Relaxed structures: P4/nmm WO3(001) on Fm-3m HgF2(100)

1 cell of WO3(001) on 2 of HgF2(100), with [010] along [001]; the film is strained by +4.5% and +4.5% in the plane and −4.8% along its normal. The learned potential PET-MAD placed the film on the substrate, for up to three pairs of terminations. DFT then relaxed up to 6 Å on each side of the interface, with the rest of the substrate held and the rest of the film rigid, and the same atoms of each slab alone.

The interface (32 F, 16 Hg, 36 O and 12 W atoms), relaxed in r2SCAN+rVV10:
96
Lattice="3.9174 3.9174 0 -3.9174 3.9174 0 0 0 57.6" pbc="T T F"
F -1.977 4.426 6.522
F 1.94 4.426 6.522
Hg -1.966 2.237 7.649
Hg 1.951 2.237 7.649
F -0.007 1.932 9.072
F -1.965 3.822 9.121
F 1.953 3.822 9.121
F -0.007 5.849 9.072
Hg -0.002 3.913 10.474
Hg -0.002 7.831 10.474
F 0 1.959 11.855
F -1.959 3.917 11.855
F 1.959 3.917 11.855
F 0 5.876 11.855
Hg -1.959 1.959 13.24
Hg 1.959 1.959 13.24
F 0 1.959 14.625
F -1.959 3.917 14.625
F 1.959 3.917 14.625
F 0 5.876 14.625
Hg 0 0 16.01
Hg 0 3.917 16.01
F 0 1.959 17.395
F -1.959 3.917 17.395
F 1.959 3.917 17.395
F 0 5.876 17.395
Hg -1.959 1.959 18.78
Hg 1.959 1.959 18.78
F 0 1.959 20.165
F -1.959 3.917 20.165
F 1.959 3.917 20.165
F 0 5.876 20.165
Hg 0 0 21.55
Hg 0 3.917 21.55
F 0.006 2.011 22.852
F 2.003 3.938 22.867
F -2.018 3.862 22.977
F -0.033 5.81 23.044
Hg -1.94 1.978 24.319
Hg 1.958 1.962 24.298
F 0.07 1.784 25.52
F 1.676 3.98 25.52
F -1.72 3.88 25.821
F -0.079 6.07 25.959
Hg 3.574 3.881 27.088
Hg -0.09 3.711 27.193
F -0.471 1.627 28.263
F -2.284 3.617 28.57
O 1.442 3.655 28.616
O -0.363 7.437 30.347
W 1.774 3.348 30.4
O -2.275 5.492 30.41
W -2.159 3.369 30.483
O -0.403 3.506 30.489
O 1.577 5.54 30.491
O -2.431 3.649 32.303
O 1.547 3.575 32.285
W -2.14 3.353 34.116
O 1.622 5.528 34.13
O 1.583 1.608 34.198
W 1.763 3.357 34.185
O 3.517 3.529 34.165
O -0.385 3.565 34.178
O -2.389 3.613 36.031
O 1.55 3.586 36.033
W -2.14 3.353 37.85
O 1.583 1.608 37.932
O 3.517 3.529 37.9
O -0.385 3.565 37.913
O 1.622 5.528 37.864
W 1.785 3.357 37.95
O -2.389 3.613 39.765
O 1.55 3.586 39.767
W -2.14 3.353 41.584
O 3.517 3.529 41.634
O -0.385 3.565 41.647
O 1.622 5.528 41.598
O 1.583 1.608 41.666
W 1.785 3.357 41.684
O -2.389 3.613 43.499
O 1.55 3.586 43.502
W -2.14 3.353 45.318
O 1.622 5.528 45.332
O 1.583 1.608 45.401
W 1.785 3.357 45.419
O 3.517 3.529 45.368
O -0.385 3.565 45.381
O -2.398 3.573 47.204
O 1.496 3.707 47.256
W 1.629 3.508 49.025
O 1.52 1.738 49.173
O 3.394 3.606 49.22
W -2.23 3.441 49.301
O -0.386 3.592 49.287
O 1.53 5.515 49.332
O -2.478 3.736 50.958

The strained slab of P4/nmm WO3(001) alone (36 O and 12 W atoms), relaxed in r2SCAN+rVV10:
48
Lattice="3.9174 3.9174 0 -3.9174 3.9174 0 0 0 35.84" pbc="T T F"
O 1.406 3.775 6.75
O 1.524 1.628 8.378
W 1.686 3.47 8.399
O 3.53 3.633 8.404
O -0.53 3.645 8.522
O 1.51 5.689 8.55
W -2.296 3.54 8.702
O 1.517 3.613 10.46
O -2.44 3.724 10.466
W -2.143 3.387 12.303
W 1.756 3.393 12.325
O 1.618 5.562 12.317
O 1.579 1.643 12.385
O -0.389 3.599 12.366
O 3.514 3.563 12.352
O -2.392 3.648 14.218
O 1.547 3.62 14.22
W -2.143 3.387 16.037
O 1.579 1.643 16.119
W 1.782 3.391 16.137
O -0.389 3.599 16.1
O 3.514 3.563 16.087
O 1.618 5.562 16.051
O -2.392 3.648 17.952
O 1.547 3.62 17.955
W -2.143 3.387 19.771
O -0.389 3.599 19.834
O 3.514 3.563 19.821
O 1.618 5.562 19.785
O 1.579 1.643 19.854
W 1.782 3.391 19.871
O -2.392 3.648 21.686
O 1.547 3.62 21.689
W -2.143 3.387 23.506
O 1.618 5.562 23.519
O 1.579 1.643 23.588
W 1.782 3.391 23.606
O -0.389 3.599 23.568
O 3.514 3.563 23.555
O -2.402 3.607 25.391
O 1.492 3.741 25.443
W 1.625 3.542 27.212
O 1.516 1.772 27.36
O 3.39 3.641 27.408
W -2.234 3.475 27.488
O -0.39 3.626 27.474
O 1.526 5.549 27.519
O -2.481 3.77 29.145
